Relaxed crystal structures

ScCu2Ge2 (I4/mmm), relaxed in r2SCAN:
{"group": "I4/mmm", "cell": {"a": 3.877, "c": 10.397}, "sites": [["Sc", "2a", 0, 0, 0], ["Cu", "4d", 0, 0.5, 0.25], ["Ge", "4e", 0, 0, 0.3855]]}

YAu2Ge2 (P4/nmm), relaxed in r2SCAN:
{"group": "P4/nmm", "origin": 2, "cell": {"a": 4.233, "c": 11.159}, "sites": [["Y", "2c", 0.25, 0.25, 0.7286], ["Ge", "2a", 0.75, 0.25, 0], ["Au", "2c", 0.25, 0.25, 0.1421], ["Au", "2b", 0.75, 0.25, 0.5], ["Ge", "2c", 0.25, 0.25, 0.3618]]}
